Relaxed crystal structures

Ta5Mo2C8 (I4/mmm), relaxed in r2SCAN:
{"group": "I4/mmm", "cell": {"a": 6.219, "c": 8.828}, "sites": [["Ta", "2b", 0, 0, 0.5], ["Ta", "8f", 0.25, 0.25, 0.25], ["Mo", "4c", 0, 0.5, 0], ["C", "4e", 0, 0, 0.2528], ["C", "8h", 0.2521, 0.2521, 0], ["C", "4d", 0, 0.5, 0.25]]}

Ta7C8 (Fm-3m), no spin, relaxed in r2SCAN:
{"group": "Fm-3m", "cell": {"a": 8.874}, "sites": [["Ta", "4a", 0, 0, 0], ["Ta", "24d", 0, 0.25, 0.25], ["C", "8c", 0.25, 0.25, 0.25], ["C", "24e", 0.2461, 0, 0]]}

Ta5Sn2C4 (P-3m1), relaxed in r2SCAN:
{"group": "P-3m1", "cell": {"a": 3.155, "c": 18.857}, "sites": [["Ta", "1a", 0, 0, 0], ["Ta", "2d", "1/3", "2/3", 0.1379], ["Ta", "2d", "2/3", "1/3", 0.2688], ["C", "2d", "2/3", "1/3", 0.0687], ["C", "2c", 0, 0, 0.2068], ["Sn", "2d", "1/3", "2/3", 0.4028]]}

Ta5In2C4 (P-3m1), no spin, relaxed in r2SCAN:
{"group": "P-3m1", "cell": {"a": 3.16, "c": 17.739}, "sites": [["Ta", "1a", 0, 0, 0], ["Ta", "2d", "1/3", "2/3", 0.1466], ["Ta", "2d", "2/3", "1/3", 0.2847], ["C", "2d", "2/3", "1/3", 0.0727], ["C", "2c", 0, 0, 0.2197], ["In", "2d", "1/3", "2/3", 0.4224]]}

Ta7Hg2C6 (P-3m1), relaxed in r2SCAN:
{"group": "P-3m1", "cell": {"a": 3.154, "c": 22.576}, "sites": [["Ta", "1a", 0, 0, 0], ["Ta", "2d", "1/3", "2/3", 0.1131], ["Ta", "2d", "2/3", "1/3", 0.2297], ["Ta", "2c", 0, 0, 0.3376], ["C", "2d", "2/3", "1/3", 0.0575], ["C", "2c", 0, 0, 0.1713], ["C", "2d", "1/3", "2/3", 0.2872], ["Hg", "2d", "2/3", "1/3", 0.4437]]}

Ta7Hg2C6 (P-3m1), no spin, relaxed in r2SCAN:
{"group": "P-3m1", "cell": {"a": 3.144, "c": 22.702}, "sites": [["Ta", "1a", 0, 0, 0], ["Ta", "2d", "1/3", "2/3", 0.1128], ["Ta", "2d", "2/3", "1/3", 0.2287], ["Ta", "2c", 0, 0, 0.3376], ["C", "2d", "2/3", "1/3", 0.0572], ["C", "2c", 0, 0, 0.171], ["C", "2d", "1/3", "2/3", 0.2861], ["Hg", "2d", "1/3", "2/3", 0.443]]}

Ca2Ta8C9 (R-3m), relaxed in r2SCAN:
{"group": "R-3m", "cell": {"a": 3.19, "c": 81.216}, "sites": [["C", "3a", 0, 0, 0], ["Ta", "6c", 0, 0, 0.3492], ["C", "6c", 0, 0, 0.6981], ["Ta", "6c", 0, 0, 0.0471], ["C", "6c", 0, 0, 0.3962], ["Ta", "6c", 0, 0, 0.7454], ["C", "6c", 0, 0, 0.0943], ["Ta", "6c", 0, 0, 0.4438], ["C", "6c", 0, 0, 0.7918], ["Ca", "6c", 0, 0, 0.1443]]}

Na2Ta8C9 (R-3m), relaxed in r2SCAN:
{"group": "R-3m", "cell": {"a": 3.175, "c": 81.658}, "sites": [["C", "3a", 0, 0, 0], ["Ta", "6c", 0, 0, 0.3489], ["C", "6c", 0, 0, 0.698], ["Ta", "6c", 0, 0, 0.0473], ["C", "6c", 0, 0, 0.3962], ["Ta", "6c", 0, 0, 0.7451], ["C", "6c", 0, 0, 0.0939], ["Ta", "6c", 0, 0, 0.4449], ["C", "6c", 0, 0, 0.7906], ["Na", "6c", 0, 0, 0.145]]}

Ca2Ta8C9 (R-3m), relaxed in revTPSS:
{"group": "R-3m", "cell": {"a": 3.18, "c": 80.909}, "sites": [["C", "3a", 0, 0, 0], ["Ta", "6c", 0, 0, 0.3491], ["C", "6c", 0, 0, 0.6981], ["Ta", "6c", 0, 0, 0.0471], ["C", "6c", 0, 0, 0.3962], ["Ta", "6c", 0, 0, 0.7454], ["C", "6c", 0, 0, 0.0943], ["Ta", "6c", 0, 0, 0.4437], ["C", "6c", 0, 0, 0.792], ["Ca", "6c", 0, 0, 0.1444]]}

NaTa7Nb2C9 (P4/mmm), relaxed in r2SCAN:
{"group": "P4/mmm", "cell": {"a": 3.15, "c": 23.082}, "sites": [["Ta", "1a", 0, 0, 0], ["C", "1c", 0.5, 0.5, 0], ["Ta", "2h", 0.5, 0.5, 0.0952], ["C", "2g", 0, 0, 0.0977], ["Ta", "2g", 0, 0, 0.1947], ["C", "2h", 0.5, 0.5, 0.1926], ["Ta", "2h", 0.5, 0.5, 0.2894], ["C", "2g", 0, 0, 0.2908], ["Nb", "2g", 0, 0, 0.3818], ["C", "2h", 0.5, 0.5, 0.3896], ["Na", "1d", 0.5, 0.5, 0.5]]}

KTa7Nb2C9 (P4/mmm), relaxed in r2SCAN:
{"group": "P4/mmm", "cell": {"a": 3.154, "c": 23.905}, "sites": [["Ta", "1a", 0, 0, 0], ["C", "1c", 0.5, 0.5, 0], ["Ta", "2h", 0.5, 0.5, 0.0918], ["C", "2g", 0, 0, 0.0943], ["Ta", "2g", 0, 0, 0.1878], ["C", "2h", 0.5, 0.5, 0.1859], ["Ta", "2h", 0.5, 0.5, 0.279], ["C", "2g", 0, 0, 0.2807], ["Nb", "2g", 0, 0, 0.368], ["C", "2h", 0.5, 0.5, 0.3774], ["K", "1d", 0.5, 0.5, 0.5]]}

KTa7Mo2C9 (P4/mmm), relaxed in r2SCAN:
{"group": "P4/mmm", "cell": {"a": 3.126, "c": 23.8}, "sites": [["Ta", "1a", 0, 0, 0], ["C", "1c", 0.5, 0.5, 0], ["Ta", "2h", 0.5, 0.5, 0.0939], ["C", "2g", 0, 0, 0.0944], ["Ta", "2g", 0, 0, 0.1876], ["C", "2h", 0.5, 0.5, 0.1886], ["Ta", "2h", 0.5, 0.5, 0.2832], ["C", "2g", 0, 0, 0.2818], ["Mo", "2g", 0, 0, 0.3692], ["C", "2h", 0.5, 0.5, 0.3806], ["K", "1d", 0.5, 0.5, 0.5]]}

KHf2Ta7C9 (P4/mmm), relaxed in r2SCAN:
{"group": "P4/mmm", "cell": {"a": 3.173, "c": 24.07}, "sites": [["Ta", "1a", 0, 0, 0], ["C", "1c", 0.5, 0.5, 0], ["Ta", "2h", 0.5, 0.5, 0.0917], ["C", "2g", 0, 0, 0.0935], ["Ta", "2g", 0, 0, 0.1866], ["C", "2h", 0.5, 0.5, 0.1844], ["Hf", "2h", 0.5, 0.5, 0.2785], ["C", "2g", 0, 0, 0.2809], ["Ta", "2g", 0, 0, 0.3685], ["C", "2h", 0.5, 0.5, 0.3773], ["K", "1d", 0.5, 0.5, 0.5]]}

KSc2Ta7C9 (P4/mmm), relaxed in r2SCAN:
{"group": "P4/mmm", "cell": {"a": 3.179, "c": 24.142}, "sites": [["Ta", "1a", 0, 0, 0], ["C", "1c", 0.5, 0.5, 0], ["Ta", "2h", 0.5, 0.5, 0.0928], ["C", "2g", 0, 0, 0.0919], ["Ta", "2g", 0, 0, 0.1841], ["C", "2h", 0.5, 0.5, 0.1854], ["Ta", "2h", 0.5, 0.5, 0.2805], ["C", "2g", 0, 0, 0.2764], ["Sc", "2g", 0, 0, 0.3698], ["C", "2h", 0.5, 0.5, 0.3675], ["K", "1d", 0.5, 0.5, 0.5]]}

Na2Ta7Nb2C9 (I4/mmm), relaxed in r2SCAN:
{"group": "I4/mmm", "cell": {"a": 3.154, "c": 52.208}, "sites": [["Ta", "2a", 0, 0, 0], ["C", "2b", 0, 0, 0.5], ["Ta", "4e", 0, 0, 0.4579], ["C", "4e", 0, 0, 0.0431], ["Ta", "4e", 0, 0, 0.0859], ["C", "4e", 0, 0, 0.4149], ["Ta", "4e", 0, 0, 0.3723], ["C", "4e", 0, 0, 0.1284], ["Nb", "4e", 0, 0, 0.1685], ["C", "4e", 0, 0, 0.3279], ["Na", "4e", 0, 0, 0.2792]]}

KTa7V2C9 (P4/mmm), relaxed in r2SCAN:
{"group": "P4/mmm", "cell": {"a": 3.118, "c": 23.505}, "sites": [["Ta", "1a", 0, 0, 0], ["C", "1c", 0.5, 0.5, 0], ["Ta", "2h", 0.5, 0.5, 0.0937], ["C", "2g", 0, 0, 0.0963], ["Ta", "2g", 0, 0, 0.1918], ["C", "2h", 0.5, 0.5, 0.1898], ["Ta", "2h", 0.5, 0.5, 0.2854], ["C", "2g", 0, 0, 0.2868], ["V", "2g", 0, 0, 0.37], ["C", "2h", 0.5, 0.5, 0.3802], ["K", "1d", 0.5, 0.5, 0.5]]}

Na2Ta7Nb2C9 (I4/mmm), relaxed in revTPSS:
{"group": "I4/mmm", "cell": {"a": 3.144, "c": 52.17}, "sites": [["Ta", "2a", 0, 0, 0], ["C", "2b", 0, 0, 0.5], ["Ta", "4e", 0, 0, 0.458], ["C", "4e", 0, 0, 0.043], ["Ta", "4e", 0, 0, 0.0856], ["C", "4e", 0, 0, 0.4151], ["Ta", "4e", 0, 0, 0.3726], ["C", "4e", 0, 0, 0.1279], ["Nb", "4e", 0, 0, 0.1681], ["C", "4e", 0, 0, 0.3281], ["Na", "4e", 0, 0, 0.2793]]}

Ca2Ta3C5 (P2/m), relaxed in r2SCAN:
{"group": "P2/m", "cell": {"a": 5.553, "b": 3.263, "c": 14.426, "beta": 97.2}, "sites": [["Ta", "1a", 0, 0, 0], ["Ta", "1e", 0.5, 0.5, 0], ["C", "2m", 0.3632, 0, 0.088], ["C", "2n", 0.8617, 0.5, 0.0884], ["Ta", "2m", 0.7257, 0, 0.179], ["Ta", "2n", 0.2269, 0.5, 0.1803], ["C", "2m", 0.0887, 0, 0.2591], ["C", "2n", 0.5841, 0.5, 0.2634], ["Ca", "2m", 0.4578, 0, 0.3745], ["Ca", "2n", -0.0433, 0.5, 0.3678], ["C", "2m", 0.8842, 0, 0.5007]]}

NaTa7Nb2C9 (P2/m), relaxed in r2SCAN:
{"group": "P2/m", "cell": {"a": 7.138, "b": 4.429, "c": 7.12, "beta": 90.01}, "sites": [["Na", "1a", 0, 0, 0], ["Ta", "2m", 0.3841, 0, 0.1983], ["Ta", "2m", 0.8052, 0, 0.3842], ["Ta", "1h", 0.5, 0.5, 0.5], ["Ta", "2n", 0.3186, 0.5, 0.8908], ["Nb", "2n", 0.1099, 0.5, 0.3194], ["C", "2m", 0.3131, 0, 0.8987], ["C", "2m", 0.1019, 0, 0.3135], ["C", "1g", 0.5, 0, 0.5], ["C", "2n", 0.3989, 0.5, 0.199], ["C", "2n", 0.7977, 0.5, 0.3947]]}

NaTa7Nb2C9 (P1), relaxed in r2SCAN:
{"group": "P1", "cell": {"a": 5.498, "b": 5.478, "c": 8.927, "alpha": 66.02, "beta": 66.07, "gamma": 80.43}, "sites": [["Na", "1a", -0.005, -0.0059, 0.0026], ["Ta", "1a", -0.0307, 0.0042, 0.5043], ["Nb", "1a", 0.401, 0.7988, 0.1849], ["Nb", "1a", 0.4102, 0.8064, 0.7148], ["Ta", "1a", 0.595, 0.2101, 0.2906], ["Ta", "1a", 0.5951, 0.2178, 0.8029], ["Ta", "1a", 0.1826, 0.3829, 0.1075], ["Ta", "1a", 0.1955, 0.3693, 0.6087], ["Ta", "1a", 0.8229, 0.5961, 0.396], ["Ta", "1a", 0.8246, 0.5977, 0.8933], ["C", "1a", -0.0054, -0.0006, 0.2573], ["C", "1a", 0.0071, 0.0008, 0.7398], ["C", "1a", 0.4189, 0.7954, 0.9473], ["C", "1a", 0.5862, 0.2056, 0.0533], ["C", "1a", 0.6012, 0.2062, 0.5466], ["C", "1a", 0.2119, 0.4108, 0.8427], ["C", "1a", 0.1978, 0.3954, 0.3512], ["C", "1a", 0.788, 0.5829, 0.1567], ["C", "1a", 0.8068, 0.6007, 0.6478]]}
